Relaxed surfaces of BeSiAsP (Cc)

Miller indices refer to the conventional cell with roughly a = 7.4 Å, b = 7.4 Å, c = 6.4 Å, beta = 125.2°. A slab's termination, or an adsorbate's site, needn't be the most stable one. Unless it was free, the lattice is the bulk crystal's, which may come from another functional.

A (010) slab with O added as an adsorbate (6 As, 6 Be, 1 O, 6 P and 6 Si atoms), relaxed in r2SCAN with the first 12 atoms held:
25
Lattice="6.3718 0 0 -2.1108 6.0371 0 0 0 23.2444" pbc="T T F"
P 3.089 2.169 5.547
As -1.113 5.289 5.578
Si 4.936 3.051 6.145
Be 3.008 0.151 6.189
Be 2.241 2.975 7.446
P 2.14 5.147 7.563
Si 4.268 5.928 7.609
As 0.114 2.239 7.651
As 3.253 2.224 9.358
Si 1.078 5.905 9.427
Be -0.998 2.994 9.522
P -1.063 5.169 9.489
P -0.003 2.135 11.275
Si 2.123 2.901 11.309
Be -2.024 5.99 11.251
As 2.202 5.246 11.358
As -0.946 5.228 13.139
Be 3.294 0.01 13.237
P 3.189 2.182 13.169
Si 5.364 2.878 13.185
O 2.246 5.752 14.383
Be 2.072 2.927 14.816
Si 3.921 5.953 14.773
As -0.068 2.208 15.251
P 2.455 4.759 15.921

A (010) slab with O added as an adsorbate (6 As, 6 Be, 1 O, 6 P and 6 Si atoms), relaxed in r2SCAN with the first 12 atoms held:
25
Lattice="6.3718 0 0 -2.1108 6.0371 0 0 0 23.2444" pbc="T T F"
P 3.089 2.169 5.547
As -1.113 5.289 5.578
Si 4.936 3.051 6.145
Be 3.008 0.151 6.189
Be 2.241 2.975 7.446
P 2.14 5.147 7.563
Si 4.268 5.928 7.609
As 0.114 2.239 7.651
As 3.253 2.224 9.358
Si 1.078 5.905 9.427
Be -0.998 2.994 9.522
P -1.063 5.169 9.489
P 0.006 2.161 11.246
Be -2.065 6.018 11.236
Si 2.13 2.89 11.288
As 2.181 5.234 11.397
P 3.279 2.029 13.051
Si -1.016 2.946 13.114
As -1.075 5.313 13.168
Be 1.123 5.946 13.299
O 2.736 2.634 14.385
Si 5.81 0.104 14.729
Be 1.613 3.384 14.954
As -0.385 2.365 15.275
P 1.775 5.46 15.354

A (010) slab with O added as an adsorbate (6 As, 6 Be, 1 O, 6 P and 6 Si atoms), relaxed in r2SCAN with the first 12 atoms held:
25
Lattice="6.3718 0 0 -2.1108 6.0371 0 0 0 23.2444" pbc="T T F"
P 3.089 2.169 5.547
As -1.113 5.289 5.578
Si 4.936 3.051 6.145
Be 3.008 0.151 6.189
Be 2.241 2.975 7.446
P 2.14 5.147 7.563
Si 4.268 5.928 7.609
As 0.114 2.239 7.651
As 3.253 2.224 9.358
Si 1.078 5.905 9.427
Be -0.998 2.994 9.522
P -1.063 5.169 9.489
Be -2.066 6.006 11.229
P 0.025 2.149 11.265
Si 2.156 2.895 11.317
As 2.177 5.244 11.389
P 3.239 2.113 13.141
Si 5.34 2.904 13.129
As -1.017 5.267 13.125
Be 1.135 5.983 13.287
Si 3.626 5.919 14.561
Be 2.143 3.028 14.755
P 1.82 5.064 15.194
As -0.425 2.088 15.354
O 1.329 2.033 15.49

A (010) slab with O added as an adsorbate (6 As, 6 Be, 1 O, 6 P and 6 Si atoms), relaxed in r2SCAN with the first 12 atoms held:
25
Lattice="6.3718 0 0 -2.1108 6.0371 0 0 0 23.2444" pbc="T T F"
P 3.089 2.169 5.547
As -1.113 5.289 5.578
Si 4.936 3.051 6.145
Be 3.008 0.151 6.189
Be 2.241 2.975 7.446
P 2.14 5.147 7.563
Si 4.268 5.928 7.609
As 0.114 2.239 7.651
As 3.253 2.224 9.358
Si 1.078 5.905 9.427
Be -0.998 2.994 9.522
P -1.063 5.169 9.489
P 0.008 2.125 11.243
Be -2.058 5.993 11.216
Si 2.139 2.898 11.323
As 2.189 5.257 11.393
Si 5.347 2.879 13.119
As -0.926 5.228 13.055
P 3.174 2.187 13.213
Be 1.17 6.031 13.304
Be 2.01 3.468 14.498
Si 4.055 5.87 14.777
As 0.011 2.754 15.247
P 2.048 5.428 15.233
O 0.563 0.988 15.585

A (010) slab with O added as an adsorbate (6 As, 6 Be, 1 O, 6 P and 6 Si atoms), relaxed in r2SCAN with the first 12 atoms held:
25
Lattice="6.3718 0 0 -2.1108 6.0371 0 0 0 23.2444" pbc="T T F"
P 3.089 2.169 5.547
As -1.113 5.289 5.578
Si 4.936 3.051 6.145
Be 3.008 0.151 6.189
Be 2.241 2.975 7.446
P 2.14 5.147 7.563
Si 4.268 5.928 7.609
As 0.114 2.239 7.651
As 3.253 2.224 9.358
Si 1.078 5.905 9.427
Be -0.998 2.994 9.522
P -1.063 5.169 9.489
Be -2.021 6.01 11.228
P -0.022 2.149 11.262
Si 2.121 2.882 11.316
As 2.216 5.24 11.383
Si 5.3 2.916 13.146
As -0.925 5.257 13.094
P 3.17 2.129 13.186
Be 1.281 6.012 13.314
Be 1.802 3.056 14.535
Si 6.026 0.004 14.662
As -0.192 2.241 15.197
P 1.807 5.048 15.273
O 3.453 5.123 15.929

A (010) slab with S added as an adsorbate (6 As, 6 Be, 6 P, 1 S and 6 Si atoms), relaxed in r2SCAN with the first 12 atoms held:
25
Lattice="6.3718 0 0 -2.1108 6.0371 0 0 0 23.2444" pbc="T T F"
P 3.089 2.169 5.547
As -1.113 5.289 5.578
Si 4.936 3.051 6.145
Be 3.008 0.151 6.189
Be 2.241 2.975 7.446
P 2.14 5.147 7.563
Si 4.268 5.928 7.609
As 0.114 2.239 7.651
As 3.253 2.224 9.358
Si 1.078 5.905 9.427
Be -0.998 2.994 9.522
P -1.063 5.169 9.489
P 0.032 2.139 11.226
Be -2.062 6.001 11.229
Si 2.155 2.899 11.327
As 2.178 5.249 11.4
Si 5.336 2.904 13.051
As -1.008 5.278 13.122
P 3.223 2.116 13.164
Be 1.155 5.962 13.327
Si 3.729 5.981 14.663
Be 3.008 3.3 14.935
As -0.102 2.225 15.131
P 1.914 5.087 15.224
S 4.488 2.976 16.262

A (010) slab with S added as an adsorbate (6 As, 6 Be, 6 P, 1 S and 6 Si atoms), relaxed in r2SCAN with the first 12 atoms held:
25
Lattice="6.3718 0 0 -2.1108 6.0371 0 0 0 23.2444" pbc="T T F"
P 3.089 2.169 5.547
As -1.113 5.289 5.578
Si 4.936 3.051 6.145
Be 3.008 0.151 6.189
Be 2.241 2.975 7.446
P 2.14 5.147 7.563
Si 4.268 5.928 7.609
As 0.114 2.239 7.651
As 3.253 2.224 9.358
Si 1.078 5.905 9.427
Be -0.998 2.994 9.522
P -1.063 5.169 9.489
P 0.03 2.123 11.217
Be -2.075 5.994 11.223
Si 2.155 2.896 11.33
As 2.178 5.254 11.406
Si -1.001 2.905 13.047
As -0.976 5.269 13.038
P 3.205 2.154 13.21
Be 1.182 5.989 13.35
Be 2.012 3.307 14.611
Si 4.077 5.067 14.944
As 0.061 2.291 15.05
P 1.989 5.283 15.266
S 5.066 3.717 16.272

A (010) slab with S added as an adsorbate (6 As, 6 Be, 6 P, 1 S and 6 Si atoms), relaxed in r2SCAN with the first 12 atoms held:
25
Lattice="6.3718 0 0 -2.1108 6.0371 0 0 0 23.2444" pbc="T T F"
P 3.089 2.169 5.547
As -1.113 5.289 5.578
Si 4.936 3.051 6.145
Be 3.008 0.151 6.189
Be 2.241 2.975 7.446
P 2.14 5.147 7.563
Si 4.268 5.928 7.609
As 0.114 2.239 7.651
As 3.253 2.224 9.358
Si 1.078 5.905 9.427
Be -0.998 2.994 9.522
P -1.063 5.169 9.489
P 0.002 2.135 11.243
Be -2.051 5.994 11.237
Si 2.13 2.894 11.303
As 2.195 5.245 11.402
P 3.228 2.135 13.135
Si -0.996 2.894 13.136
As -0.967 5.231 13.074
Be 3.174 0.036 13.23
Be 1.934 3.029 14.516
Si 4.067 6 14.804
P 2.039 5.077 14.918
As -0.063 2.265 15.176
S 3.37 5.176 16.638

A (010) slab with S added as an adsorbate (6 As, 6 Be, 6 P, 1 S and 6 Si atoms), relaxed in r2SCAN with the first 12 atoms held:
25
Lattice="6.3718 0 0 -2.1108 6.0371 0 0 0 23.2444" pbc="T T F"
P 3.089 2.169 5.547
As -1.113 5.289 5.578
Si 4.936 3.051 6.145
Be 3.008 0.151 6.189
Be 2.241 2.975 7.446
P 2.14 5.147 7.563
Si 4.268 5.928 7.609
As 0.114 2.239 7.651
As 3.253 2.224 9.358
Si 1.078 5.905 9.427
Be -0.998 2.994 9.522
P -1.063 5.169 9.489
Be -2.072 6.009 11.211
P 0.026 2.159 11.286
Si 2.166 2.886 11.328
As 2.192 5.239 11.375
As -1.065 5.254 13.059
P 3.269 2.133 13.185
Si -0.949 2.903 13.211
Be 1.048 5.947 13.168
Si 6.081 0.133 14.761
Be 2.279 3.093 14.792
P 1.825 5.999 15.16
As 0.166 2.402 15.279
S 3.178 4.453 16.068

A (010) slab with S added as an adsorbate (6 As, 6 Be, 6 P, 1 S and 6 Si atoms), relaxed in r2SCAN with the first 12 atoms held:
25
Lattice="6.3718 0 0 -2.1108 6.0371 0 0 0 23.2444" pbc="T T F"
P 3.089 2.169 5.547
As -1.113 5.289 5.578
Si 4.936 3.051 6.145
Be 3.008 0.151 6.189
Be 2.241 2.975 7.446
P 2.14 5.147 7.563
Si 4.268 5.928 7.609
As 0.114 2.239 7.651
As 3.253 2.224 9.358
Si 1.078 5.905 9.427
Be -0.998 2.994 9.522
P -1.063 5.169 9.489
Be -2.062 6.021 11.216
P 0.01 2.167 11.258
Si 2.146 2.888 11.318
As 2.193 5.233 11.398
P 3.231 2.063 13.139
Si 5.306 3 13.073
As -0.991 5.356 13.074
Be 1.2 5.903 13.346
Si 3.794 6.022 14.706
Be 2.202 2.88 14.828
P 1.996 4.957 15.225
As 5.533 2.215 15.305
S 1.22 1.485 15.995

A (010) slab (6 As, 6 Be, 6 P and 6 Si atoms), relaxed in HSE06+D4 with the first 12 atoms held:
24
Lattice="6.3718 0 0 -2.1108 6.0371 0 0 0 23.2444" pbc="T T F"
P 3.089 2.169 5.547
As -1.113 5.289 5.578
Si 4.936 3.051 6.145
Be 3.008 0.151 6.189
Be 2.241 2.975 7.446
P 2.14 5.147 7.563
Si 4.268 5.928 7.609
As 0.114 2.239 7.651
As 3.253 2.224 9.358
Si 1.078 5.905 9.427
Be -0.998 2.994 9.522
P -1.063 5.169 9.489
P -0.004 2.139 11.216
Be -2.056 6.013 11.195
Si 2.126 2.887 11.292
As 2.208 5.238 11.362
As -0.922 5.25 13.016
P 3.202 2.119 13.127
Si 5.319 2.91 13.069
Be 1.187 5.994 13.235
Si 5.994 0.029 14.488
Be 1.955 3.168 14.473
As -0.048 2.263 15.08
P 2.045 5.182 15.107

A (010) slab with S added as an adsorbate (6 As, 6 Be, 6 P, 1 S and 6 Si atoms), relaxed in HSE06+D4 with the first 12 atoms held:
25
Lattice="6.3718 0 0 -2.1108 6.0371 0 0 0 23.2444" pbc="T T F"
P 3.089 2.169 5.547
As -1.113 5.289 5.578
Si 4.936 3.051 6.145
Be 3.008 0.151 6.189
Be 2.241 2.975 7.446
P 2.14 5.147 7.563
Si 4.268 5.928 7.609
As 0.114 2.239 7.651
As 3.253 2.224 9.358
Si 1.078 5.905 9.427
Be -0.998 2.994 9.522
P -1.063 5.169 9.489
P 0.032 2.131 11.188
Be -2.069 6.005 11.199
Si 2.144 2.901 11.298
As 2.189 5.244 11.376
Si 5.322 2.909 12.985
As -0.992 5.274 13.046
P 3.223 2.096 13.103
Be 1.147 5.956 13.255
Si 3.762 6.007 14.575
Be 2.996 3.269 14.858
As -0.087 2.25 15.04
P 1.952 5.091 15.127
S 4.498 2.983 16.163
